Relaxed structures from a DFT study of Ar on Ni's site at the 1/2⟨110⟩ edge dislocation in Ni (Fm-3m)

They can include metastable forms and reference structures, such as a clean host or a free molecule. Learned potentials proposed many of the starting structures, and made any amorphous part.

The defect in the dipole's cell (ArNi743, net moment 477.3 μB), relaxed in RPBE with the first 502 atoms held:
744
Lattice="39.1815 0 0 0.065 24.6281 2.177 0 0 8.7077" pbc="T T T"
Ni 13.014 1.258 0.639
Ni 28.683 6.847 0.636
Ni 23.668 6.92 0.636
Ni 26.174 6.865 0.636
Ni 31.193 6.863 0.636
Ni 33.701 6.915 0.635
Ni 21.172 7.009 0.636
Ni 36.202 7.001 0.634
Ni 18.698 7.128 0.649
Ni 38.684 7.111 0.64
Ni 26.06 0.731 0.725
Ni 28.665 0.705 0.728
Ni 31.269 0.728 0.726
Ni 23.46 0.802 0.715
Ni 33.866 0.796 0.716
Ni 20.858 0.911 0.698
Ni 36.464 0.9 0.699
Ni 18.248 1.038 0.679
Ni 39.068 1.021 0.682
Ni 15.633 1.165 0.658
Ni 1.95 7.242 0.672
Ni 16.267 7.271 0.694
Ni 4.35 7.377 0.751
Ni 13.881 7.39 0.792
Ni 6.726 7.414 0.866
Ni 9.112 7.386 0.933
Ni 11.504 7.396 0.901
Ni 17.029 3.124 1.344
Ni 3.725 3.226 1.322
Ni 14.4 3.247 1.309
Ni 6.372 3.305 1.284
Ni 9.052 3.316 1.261
Ni 11.738 3.307 1.273
Ni 25.069 15.135 1.347
Ni 24.807 2.797 1.403
Ni 27.382 2.752 1.409
Ni 29.956 2.751 1.409
Ni 32.53 2.794 1.404
Ni 22.227 2.881 1.39
Ni 35.106 2.874 1.392
Ni 19.637 2.994 1.37
Ni 37.691 2.981 1.375
Ni 1.107 3.103 1.352
Ni 24.971 8.947 1.364
Ni 27.45 8.913 1.356
Ni 29.931 8.911 1.356
Ni 32.411 8.943 1.363
Ni 22.498 9.021 1.375
Ni 34.887 9.013 1.372
Ni 20.04 9.131 1.393
Ni 37.35 9.117 1.386
Ni 0.614 9.246 1.412
Ni 17.6 9.268 1.424
Ni 32.336 15.127 1.351
Ni 22.64 15.215 1.405
Ni 34.765 15.207 1.408
Ni 20.211 15.354 1.45
Ni 15.171 9.404 1.471
Ni 12.743 9.474 1.529
Ni 17.768 15.489 1.479
Ni 7.706 5.32 1.839
Ni 10.4 5.315 1.826
Ni 4.979 5.29 1.928
Ni 13.115 5.297 1.888
Ni 28.704 17.22 1.934
Ni 18.449 5.08 2.047
Ni 2.304 5.186 2.016
Ni 15.824 5.208 1.991
Ni 26.314 17.205 1.98
Ni 31.092 17.194 1.988
Ni 26.131 4.813 2.101
Ni 28.675 4.793 2.104
Ni 31.219 4.811 2.102
Ni 23.583 4.872 2.093
Ni 33.765 4.868 2.095
Ni 21.026 4.964 2.076
Ni 36.318 4.956 2.081
Ni 38.884 5.065 2.058
Ni 23.775 11.042 2.103
Ni 26.235 10.99 2.083
Ni 28.695 10.974 2.074
Ni 31.156 10.986 2.083
Ni 33.618 11.035 2.101
Ni 21.322 11.14 2.126
Ni 36.073 11.129 2.122
Ni 23.938 17.223 2.092
Ni 33.468 17.216 2.102
Ni 18.88 11.273 2.152
Ni 16.441 11.41 2.183
Ni 21.547 17.353 2.184
Ni 19.109 17.493 2.223
Ni 27.405 23.308 2.239
Ni 30.05 23.306 2.238
Ni 24.772 23.355 2.228
Ni 32.679 23.351 2.227
Ni 35.293 23.446 2.207
Ni 22.154 23.455 2.208
Ni 19.539 23.582 2.188
Ni 16.931 23.709 2.169
Ni 16.941 1.103 2.846
Ni 14.324 1.217 2.825
Ni 29.938 6.85 2.813
Ni 24.92 6.888 2.813
Ni 27.428 6.852 2.813
Ni 32.447 6.885 2.813
Ni 22.418 6.961 2.812
Ni 34.953 6.954 2.812
Ni 19.931 7.065 2.817
Ni 37.446 7.053 2.812
Ni 0.732 7.174 2.829
Ni 17.476 7.196 2.843
Ni 27.479 13.049 2.788
Ni 29.92 13.046 2.789
Ni 25.035 13.074 2.814
Ni 32.365 13.067 2.815
Ni 34.812 13.142 2.85
Ni 22.589 13.151 2.85
Ni 27.362 0.712 2.904
Ni 29.968 0.711 2.905
Ni 24.76 0.761 2.898
Ni 32.568 0.757 2.899
Ni 35.164 0.845 2.885
Ni 22.16 0.853 2.884
Ni 19.554 0.973 2.865
Ni 37.765 0.959 2.868
Ni 3.156 7.313 2.882
Ni 15.07 7.342 2.914
Ni 20.15 13.279 2.883
Ni 17.709 13.417 2.911
Ni 5.539 7.412 2.986
Ni 12.693 7.405 3.028
Ni 20.642 19.477 3.014
Ni 18.051 19.599 2.978
Ni 7.917 7.398 3.088
Ni 10.31 7.385 3.107
Ni 34.149 19.347 3.078
Ni 23.295 19.355 3.089
Ni 26.022 19.294 3.191
Ni 28.723 19.287 3.222
Ni 31.426 19.287 3.182
Ni 7.709 3.316 3.446
Ni 10.396 3.313 3.439
Ni 38.988 3.041 3.541
Ni 18.335 3.058 3.535
Ni 2.413 3.166 3.515
Ni 15.718 3.189 3.505
Ni 5.044 3.275 3.48
Ni 13.074 3.287 3.467
Ni 26.21 8.926 3.536
Ni 28.69 8.908 3.532
Ni 31.171 8.923 3.536
Ni 23.733 8.979 3.546
Ni 33.65 8.973 3.544
Ni 26.282 15.124 3.499
Ni 28.702 15.123 3.478
Ni 31.123 15.117 3.502
Ni 28.669 2.746 3.586
Ni 23.518 2.835 3.574
Ni 26.095 2.769 3.584
Ni 31.243 2.767 3.585
Ni 33.817 2.83 3.576
Ni 20.934 2.935 3.558
Ni 36.397 2.925 3.561
Ni 21.267 9.072 3.56
Ni 36.121 9.061 3.555
Ni 18.818 9.197 3.583
Ni 38.576 9.179 3.574
Ni 16.385 9.34 3.623
Ni 23.854 15.164 3.553
Ni 33.551 15.156 3.557
Ni 21.427 15.282 3.606
Ni 35.98 15.273 3.609
Ni 18.992 15.424 3.644
Ni 13.957 9.45 3.677
Ni 16.54 15.546 3.665
Ni 32.739 21.32 3.747
Ni 22.068 21.431 3.714
Ni 35.373 21.423 3.711
Ni 19.453 21.563 3.685
Ni 16.857 21.684 3.663
Ni 24.708 21.325 3.751
Ni 27.382 21.292 3.781
Ni 30.07 21.288 3.779
Ni 9.055 5.318 4.001
Ni 11.751 5.312 4.023
Ni 6.346 5.315 4.052
Ni 14.48 5.262 4.12
Ni 27.507 17.217 4.121
Ni 29.9 17.211 4.126
Ni 19.742 5.019 4.241
Ni 37.598 5.008 4.248
Ni 0.997 5.125 4.218
Ni 17.145 5.144 4.201
Ni 3.63 5.245 4.156
Ni 25.125 17.199 4.21
Ni 32.28 17.189 4.22
Ni 24.858 4.838 4.275
Ni 27.404 4.798 4.28
Ni 29.947 4.797 4.28
Ni 32.491 4.835 4.277
Ni 22.306 4.915 4.263
Ni 35.04 4.909 4.266
Ni 25.005 11.011 4.269
Ni 27.465 10.979 4.253
Ni 29.926 10.977 4.254
Ni 32.387 11.005 4.269
Ni 22.548 11.086 4.291
Ni 34.847 11.077 4.288
Ni 20.1 11.204 4.315
Ni 37.297 11.19 4.31
Ni 17.661 11.343 4.344
Ni 22.747 17.28 4.322
Ni 34.66 17.274 4.329
Ni 15.63 23.765 4.337
Ni 15.22 11.467 4.377
Ni 20.335 17.426 4.386
Ni 17.874 17.554 4.407
Ni 26.086 23.325 4.412
Ni 28.728 23.302 4.417
Ni 31.367 23.322 4.411
Ni 23.463 23.399 4.395
Ni 33.986 23.393 4.394
Ni 20.846 23.517 4.375
Ni 36.598 23.506 4.375
Ni 18.234 23.647 4.355
Ni 18.248 1.038 5.032
Ni 39.068 1.021 5.036
Ni 15.633 1.165 5.012
Ni 13.014 1.258 4.993
Ni 28.683 6.847 4.99
Ni 23.668 6.92 4.989
Ni 26.174 6.865 4.99
Ni 31.193 6.863 4.99
Ni 33.701 6.915 4.989
Ni 21.172 7.009 4.99
Ni 36.202 7.001 4.988
Ni 18.698 7.128 5.003
Ni 38.684 7.111 4.994
Ni 1.95 7.242 5.026
Ni 16.267 7.271 5.048
Ni 28.699 13.046 4.962
Ni 23.811 13.104 5.009
Ni 26.257 13.056 4.975
Ni 31.142 13.051 4.976
Ni 33.589 13.097 5.01
Ni 21.369 13.211 5.044
Ni 36.033 13.2 5.043
Ni 26.06 0.731 5.079
Ni 28.665 0.706 5.082
Ni 31.269 0.728 5.08
Ni 23.46 0.802 5.069
Ni 33.866 0.796 5.069
Ni 20.858 0.911 5.052
Ni 36.464 0.9 5.053
Ni 4.35 7.376 5.105
Ni 13.881 7.39 5.146
Ni 18.93 13.349 5.075
Ni 16.486 13.479 5.1
Ni 16.768 19.653 5.144
Ni 6.726 7.414 5.22
Ni 21.957 19.413 5.221
Ni 35.48 19.403 5.214
Ni 19.341 19.54 5.171
Ni 9.112 7.386 5.287
Ni 11.504 7.395 5.255
Ni 24.656 19.314 5.321
Ni 32.793 19.306 5.309
Ni 27.377 19.29 5.393
Ni 30.069 19.285 5.389
Ni 6.372 3.305 5.638
Ni 9.051 3.316 5.615
Ni 11.738 3.307 5.626
Ni 22.227 2.881 5.744
Ni 35.106 2.874 5.746
Ni 19.637 2.994 5.724
Ni 37.691 2.981 5.728
Ni 1.107 3.103 5.706
Ni 17.029 3.124 5.698
Ni 3.725 3.226 5.675
Ni 14.4 3.247 5.663
Ni 24.971 8.947 5.717
Ni 27.45 8.913 5.71
Ni 29.931 8.911 5.71
Ni 32.411 8.943 5.716
Ni 22.498 9.021 5.729
Ni 34.887 9.013 5.726
Ni 20.04 9.131 5.746
Ni 37.35 9.117 5.739
Ni 25.069 15.135 5.701
Ni 27.492 15.124 5.66
Ni 29.911 15.119 5.662
Ni 32.336 15.127 5.705
Ni 24.807 2.797 5.757
Ni 27.382 2.752 5.762
Ni 29.956 2.751 5.763
Ni 32.53 2.794 5.758
Ni 0.614 9.246 5.765
Ni 17.6 9.268 5.778
Ni 15.171 9.404 5.825
Ni 22.64 15.215 5.758
Ni 34.765 15.207 5.761
Ni 20.211 15.354 5.804
Ni 17.768 15.489 5.833
Ni 18.153 21.625 5.85
Ni 12.743 9.474 5.883
Ni 26.041 21.301 5.946
Ni 31.409 21.295 5.943
Ni 23.384 21.371 5.908
Ni 34.06 21.365 5.905
Ni 20.758 21.497 5.875
Ni 28.726 21.289 5.962
Ni 7.706 5.32 6.193
Ni 10.4 5.315 6.18
Ni 13.115 5.297 6.241
Ni 15.824 5.208 6.345
Ni 4.98 5.29 6.282
Ni 26.314 17.205 6.333
Ni 28.704 17.22 6.288
Ni 31.092 17.194 6.342
Ni 23.583 4.872 6.447
Ni 33.765 4.868 6.449
Ni 21.026 4.964 6.43
Ni 36.318 4.956 6.435
Ni 18.449 5.08 6.401
Ni 38.884 5.065 6.412
Ni 2.304 5.186 6.37
Ni 26.235 10.99 6.437
Ni 28.695 10.974 6.428
Ni 31.156 10.986 6.437
Ni 23.938 17.223 6.446
Ni 26.131 4.813 6.455
Ni 28.675 4.793 6.458
Ni 31.219 4.811 6.456
Ni 23.775 11.042 6.457
Ni 33.618 11.035 6.455
Ni 21.322 11.14 6.479
Ni 36.073 11.129 6.476
Ni 18.88 11.273 6.506
Ni 16.441 11.41 6.537
Ni 33.468 17.216 6.456
Ni 21.547 17.353 6.537
Ni 19.539 23.582 6.542
Ni 16.931 23.709 6.523
Ni 19.109 17.493 6.577
Ni 27.405 23.308 6.593
Ni 30.05 23.306 6.592
Ni 24.772 23.355 6.582
Ni 32.679 23.351 6.581
Ni 35.293 23.446 6.561
Ni 22.154 23.455 6.562
Ni 27.479 13.049 7.142
Ni 29.92 13.046 7.142
Ni 35.164 0.845 7.239
Ni 22.16 0.853 7.238
Ni 19.554 0.973 7.219
Ni 37.765 0.959 7.222
Ni 16.941 1.103 7.2
Ni 14.324 1.217 7.179
Ni 29.938 6.85 7.167
Ni 24.92 6.888 7.167
Ni 27.428 6.852 7.167
Ni 32.447 6.885 7.167
Ni 22.418 6.961 7.166
Ni 34.953 6.954 7.166
Ni 19.931 7.065 7.171
Ni 37.446 7.053 7.167
Ni 0.732 7.174 7.183
Ni 17.476 7.196 7.197
Ni 3.156 7.313 7.236
Ni 25.035 13.074 7.168
Ni 32.365 13.067 7.169
Ni 34.812 13.142 7.204
Ni 22.589 13.151 7.204
Ni 20.15 13.279 7.237
Ni 27.362 0.712 7.258
Ni 29.968 0.711 7.259
Ni 24.76 0.761 7.252
Ni 32.568 0.757 7.253
Ni 15.07 7.342 7.268
Ni 5.539 7.412 7.34
Ni 17.709 13.417 7.265
Ni 18.051 19.599 7.332
Ni 7.917 7.398 7.442
Ni 12.694 7.405 7.382
Ni 34.149 19.347 7.432
Ni 23.294 19.354 7.442
Ni 20.642 19.477 7.368
Ni 10.31 7.385 7.461
Ni 26.022 19.294 7.545
Ni 31.426 19.287 7.536
Ni 28.723 19.288 7.576
Ni 5.044 3.275 7.834
Ni 7.709 3.316 7.8
Ni 10.396 3.314 7.793
Ni 13.074 3.287 7.821
Ni 28.702 15.123 7.833
Ni 28.669 2.746 7.94
Ni 23.518 2.835 7.928
Ni 26.095 2.769 7.938
Ni 31.243 2.767 7.939
Ni 33.817 2.83 7.93
Ni 20.934 2.935 7.912
Ni 36.397 2.925 7.915
Ni 38.988 3.041 7.895
Ni 18.335 3.058 7.889
Ni 2.413 3.167 7.869
Ni 15.718 3.19 7.859
Ni 26.21 8.926 7.89
Ni 28.69 8.908 7.886
Ni 31.171 8.923 7.89
Ni 23.733 8.979 7.9
Ni 33.65 8.973 7.898
Ni 21.267 9.072 7.914
Ni 36.121 9.061 7.909
Ni 18.818 9.197 7.937
Ni 38.576 9.179 7.928
Ni 26.282 15.124 7.853
Ni 31.123 15.117 7.856
Ni 23.854 15.164 7.907
Ni 33.551 15.156 7.911
Ni 16.385 9.34 7.977
Ni 13.957 9.45 8.031
Ni 21.427 15.282 7.961
Ni 35.98 15.273 7.963
Ni 18.992 15.424 7.998
Ni 16.54 15.546 8.019
Ni 19.453 21.563 8.038
Ni 16.857 21.684 8.016
Ni 24.707 21.325 8.105
Ni 27.382 21.292 8.135
Ni 30.069 21.288 8.133
Ni 32.739 21.32 8.101
Ni 22.068 21.431 8.067
Ni 35.373 21.423 8.065
Ni 6.346 5.315 8.406
Ni 9.054 5.318 8.355
Ni 11.751 5.312 8.377
Ni 3.63 5.245 8.51
Ni 14.48 5.262 8.474
Ni 27.507 17.217 8.475
Ni 29.901 17.211 8.48
Ni 24.858 4.838 8.629
Ni 27.404 4.798 8.634
Ni 29.947 4.797 8.635
Ni 32.491 4.835 8.631
Ni 22.306 4.915 8.617
Ni 35.04 4.909 8.62
Ni 19.742 5.019 8.595
Ni 37.598 5.008 8.602
Ni 0.997 5.125 8.572
Ni 17.145 5.144 8.556
Ni 25.005 11.011 8.623
Ni 27.465 10.979 8.608
Ni 29.926 10.976 8.608
Ni 32.387 11.005 8.623
Ni 22.548 11.086 8.645
Ni 34.847 11.077 8.642
Ni 25.125 17.2 8.564
Ni 32.28 17.189 8.575
Ni 20.1 11.204 8.669
Ni 37.297 11.19 8.664
Ni 17.661 11.343 8.698
Ni 15.22 11.467 8.731
Ni 22.747 17.28 8.676
Ni 34.66 17.274 8.683
Ni 20.335 17.426 8.74
Ni 23.463 23.399 8.749
Ni 33.986 23.393 8.749
Ni 20.846 23.517 8.729
Ni 36.598 23.506 8.729
Ni 18.234 23.647 8.709
Ni 15.63 23.765 8.691
Ni 17.874 17.554 8.761
Ni 26.086 23.325 8.766
Ni 28.728 23.303 8.771
Ni 31.367 23.322 8.765
Ni 28.699 13.046 9.315
Ni 26.258 13.056 9.329
Ni 31.142 13.051 9.331
Ni 23.811 13.104 9.363
Ni 33.589 13.097 9.364
Ni 21.369 13.211 9.398
Ni 36.033 13.2 9.397
Ni 18.93 13.349 9.429
Ni 16.486 13.479 9.454
Ni 19.341 19.54 9.525
Ni 16.768 19.653 9.498
Ni 21.957 19.413 9.576
Ni 35.48 19.403 9.569
Ni 24.656 19.314 9.675
Ni 27.377 19.289 9.747
Ni 30.069 19.285 9.744
Ni 32.793 19.306 9.663
Ni 27.492 15.124 10.014
Ni 29.911 15.119 10.016
Ni 20.758 21.497 10.229
Ni 18.153 21.625 10.204
Ni 26.041 21.301 10.3
Ni 28.726 21.289 10.316
Ni 31.409 21.295 10.297
Ni 23.384 21.371 10.262
Ni 34.06 21.365 10.259
Ni 5.106 1.252 0.639
Ni 7.736 1.303 0.626
Ni 10.384 1.305 0.628
Ni 2.49 1.149 0.662
Ni 3.044 9.377 1.456
Ni 5.474 9.464 1.514
Ni 37.189 15.34 1.451
Ni 0.443 15.466 1.477
Ni 5.342 15.548 1.484
Ni 2.894 15.566 1.493
Ni 7.924 15.584 1.495
Ni 15.315 15.593 1.494
Ni 10.378 15.681 1.512
Ni 12.849 15.658 1.503
Ni 7.902 9.477 1.562
Ni 10.323 9.475 1.567
Ni 38.517 11.254 2.146
Ni 3.915 23.812 2.149
Ni 6.52 23.888 2.134
Ni 9.131 23.915 2.134
Ni 11.732 23.883 2.141
Ni 1.775 11.386 2.176
Ni 4.217 11.483 2.214
Ni 13.999 11.508 2.218
Ni 35.855 17.344 2.189
Ni 38.287 17.477 2.226
Ni 1.554 17.59 2.234
Ni 16.639 17.607 2.233
Ni 3.971 17.674 2.234
Ni 11.677 17.743 2.233
Ni 14.151 17.692 2.233
Ar 6.615 17.792 2.238
Ni 9.253 17.759 2.234
Ni 37.9 23.569 2.189
Ni 1.321 23.693 2.169
Ni 14.332 23.815 2.152
Ni 6.668 11.53 2.251
Ni 9.115 11.543 2.268
Ni 11.554 11.548 2.252
Ni 3.797 1.204 2.829
Ni 6.418 1.284 2.807
Ni 9.059 1.308 2.803
Ni 11.704 1.29 2.81
Ni 1.185 1.088 2.851
Ni 37.251 13.264 2.881
Ni 0.509 13.397 2.909
Ni 2.958 13.51 2.935
Ni 15.262 13.53 2.934
Ni 10.429 19.824 2.944
Ni 5.415 13.562 2.963
Ni 7.887 13.594 2.98
Ni 10.345 13.623 2.974
Ni 12.805 13.598 2.956
Ni 36.783 19.465 3.011
Ni 0.175 19.586 2.98
Ni 2.719 19.696 2.96
Ni 15.497 19.702 2.959
Ni 12.958 19.778 2.95
Ni 5.216 19.874 2.98
Ni 7.936 19.926 2.974
Ni 1.831 9.313 3.609
Ni 38.41 15.407 3.643
Ni 14.281 21.783 3.648
Ni 6.548 21.862 3.629
Ni 9.157 21.9 3.641
Ni 11.715 21.851 3.641
Ni 4.259 9.432 3.662
Ni 6.689 9.479 3.72
Ni 9.113 9.477 3.748
Ni 11.531 9.479 3.73
Ni 1.678 15.527 3.664
Ni 4.156 15.624 3.678
Ni 14.078 15.633 3.676
Ni 9.113 15.699 3.691
Ni 11.604 15.681 3.686
Ni 37.975 21.55 3.685
Ni 1.376 21.674 3.666
Ni 3.939 21.803 3.654
Ni 6.634 15.572 3.759
Ni 0.556 11.321 4.337
Ni 2.613 23.759 4.341
Ni 5.217 23.856 4.317
Ni 7.824 23.908 4.31
Ni 10.438 23.908 4.318
Ni 13.036 23.857 4.324
Ni 2.996 11.446 4.371
Ni 5.442 11.516 4.412
Ni 7.892 11.542 4.441
Ni 12.776 11.535 4.413
Ni 10.333 11.554 4.44
Ni 37.068 17.414 4.39
Ni 0.337 17.537 4.412
Ni 2.816 17.642 4.418
Ni 12.903 17.723 4.413
Ni 15.394 17.654 4.41
Ni 10.408 17.759 4.418
Ni 39.198 23.634 4.358
Ni 5.286 17.709 4.508
Ni 7.933 17.751 4.51
Ni 2.493 1.145 5.015
Ni 5.107 1.249 4.992
Ni 7.735 1.301 4.978
Ni 10.38 1.3 4.981
Ni 38.47 13.331 5.071
Ni 1.731 13.457 5.097
Ni 4.188 13.555 5.125
Ni 11.576 13.615 5.142
Ni 14.035 13.569 5.121
Ni 1.456 19.641 5.148
Ni 3.999 19.742 5.132
Ni 14.224 19.744 5.131
Ni 6.578 19.791 5.098
Ni 9.153 19.829 5.122
Ni 11.687 19.802 5.125
Ni 6.651 13.578 5.168
Ni 9.114 13.626 5.155
Ni 38.077 19.527 5.171
Ni 3.045 9.38 5.81
Ni 37.191 15.34 5.804
Ni 0.449 15.469 5.831
Ni 2.907 15.574 5.846
Ni 15.312 15.594 5.848
Ni 2.669 21.727 5.837
Ni 15.569 21.737 5.832
Ni 5.257 21.812 5.8
Ni 12.996 21.82 5.821
Ni 7.843 21.861 5.794
Ni 10.427 21.866 5.818
Ni 5.475 9.466 5.869
Ni 7.902 9.48 5.917
Ni 10.322 9.479 5.921
Ni 5.388 15.642 5.884
Ni 7.88 15.679 5.891
Ni 10.367 15.688 5.865
Ni 12.843 15.66 5.857
Ni 36.676 21.487 5.875
Ni 0.089 21.613 5.853
Ni 38.516 11.253 6.499
Ni 1.774 11.384 6.529
Ni 35.857 17.344 6.543
Ni 37.898 23.57 6.544
Ni 1.317 23.695 6.526
Ni 3.92 23.801 6.502
Ni 14.334 23.816 6.507
Ni 6.52 23.88 6.484
Ni 9.126 23.904 6.487
Ni 11.736 23.885 6.497
Ni 4.218 11.492 6.567
Ni 6.668 11.539 6.607
Ni 11.555 11.546 6.605
Ni 14 11.508 6.572
Ni 9.113 11.554 6.62
Ni 38.291 17.477 6.58
Ni 1.574 17.59 6.588
Ni 16.637 17.608 6.587
Ni 4.054 17.678 6.588
Ni 6.608 17.737 6.587
Ni 11.656 17.743 6.587
Ni 14.147 17.693 6.587
Ni 9.167 17.758 6.589
Ni 1.188 1.084 7.203
Ni 3.798 1.203 7.18
Ni 6.418 1.284 7.161
Ni 9.058 1.307 7.155
Ni 11.7 1.286 7.162
Ni 37.25 13.264 7.234
Ni 0.506 13.394 7.261
Ni 2.952 13.507 7.283
Ni 15.263 13.529 7.287
Ni 5.416 13.581 7.32
Ni 7.885 13.615 7.337
Ni 10.351 13.62 7.323
Ni 12.808 13.596 7.308
Ni 0.182 19.585 7.334
Ni 2.737 19.69 7.316
Ni 15.495 19.702 7.313
Ni 5.295 19.772 7.272
Ni 7.86 19.817 7.267
Ni 10.411 19.816 7.3
Ni 12.951 19.776 7.304
Ni 36.785 19.465 7.365
Ni 1.83 9.312 7.962
Ni 4.258 9.431 8.013
Ni 38.407 15.406 7.996
Ni 1.671 15.523 8.016
Ni 4.134 15.605 8.032
Ni 14.08 15.631 8.029
Ni 9.135 15.68 8.047
Ni 11.61 15.677 8.038
Ni 37.977 21.55 8.04
Ni 1.385 21.669 8.018
Ni 3.972 21.769 7.994
Ni 11.706 21.845 7.993
Ni 14.279 21.782 8.002
Ni 6.55 21.867 7.958
Ni 9.127 21.864 7.981
Ni 6.689 9.478 8.073
Ni 9.113 9.475 8.1
Ni 11.533 9.477 8.083
Ni 6.633 15.676 8.064
Ni 0.554 11.318 8.69
Ni 2.993 11.44 8.723
Ni 37.068 17.413 8.743
Ni 5.287 17.707 8.67
Ni 7.931 17.751 8.668
Ni 39.202 23.632 8.711
Ni 2.622 23.748 8.689
Ni 5.218 23.853 8.669
Ni 7.825 23.905 8.662
Ni 10.429 23.898 8.667
Ni 13.033 23.854 8.677
Ni 5.442 11.512 8.763
Ni 7.892 11.538 8.792
Ni 10.336 11.546 8.792
Ni 12.778 11.532 8.766
Ni 0.337 17.535 8.76
Ni 2.816 17.635 8.759
Ni 12.903 17.721 8.761
Ni 15.394 17.654 8.764
Ni 10.407 17.752 8.758
Ni 38.468 13.33 9.425
Ni 1.724 13.453 9.45
Ni 6.577 19.902 9.383
Ni 4.171 13.523 9.47
Ni 6.651 13.578 9.498
Ni 9.129 13.592 9.501
Ni 11.583 13.61 9.494
Ni 14.036 13.568 9.475
Ni 38.08 19.526 9.523
Ni 1.463 19.637 9.498
Ni 4.03 19.725 9.479
Ni 14.221 19.742 9.484
Ni 9.125 19.812 9.47
Ni 11.68 19.798 9.476
Ni 36.677 21.486 10.228
Ni 0.093 21.61 10.204
Ni 2.679 21.722 10.181
Ni 15.568 21.737 10.185
Ni 5.253 21.833 10.162
Ni 12.991 21.818 10.173
Ni 7.845 21.883 10.156
Ni 10.418 21.861 10.163
